Relaxed structures from a DFT study of gaseous GeHMeCl; name: chlorohydrido(methyl)germanium

They can include metastable forms and fragments. An ion may have rearranged or come apart. Learned potentials proposed many of the starting structures.

The neutral form of GeHMeCl (1 C, 1 Cl, 1 Ge and 4 H atoms, doublet), relaxed in ωB97X-D3(BJ):
7
pbc="F F F"
Ge -0.234 -0.271 -1.078
H 0.824 0.405 -1.984
C -0.246 0.453 0.737
H 0.756 0.343 1.158
H -0.956 -0.098 1.353
H -0.52 1.509 0.719
Cl 0.375 -2.341 -0.905

The cation of GeHMeCl (1 C, 1 Cl, 1 Ge and 4 H atoms, charge +1, singlet), relaxed in ωB97X-D3(BJ):
7
pbc="F F F"
Ge 0.39 -0.448 -0.762
H 1.32 0.041 -1.861
C -0.317 0.561 0.685
H 0.516 0.832 1.343
H -1.054 -0.03 1.227
H -0.757 1.481 0.29
Cl -0.098 -2.437 -0.922

The anion of GeHMeCl (1 C, 1 Cl, 1 Ge and 4 H atoms, charge -1, singlet), relaxed in ωB97X-D3(BJ):
7
pbc="F F F"
Ge 1.103 -0.142 -0.74
H 0.166 0.244 -1.992
C -0.231 0.476 0.656
H 0.089 0.149 1.65
H -1.234 0.086 0.464
H -0.27 1.574 0.653
Cl 0.378 -2.386 -0.69
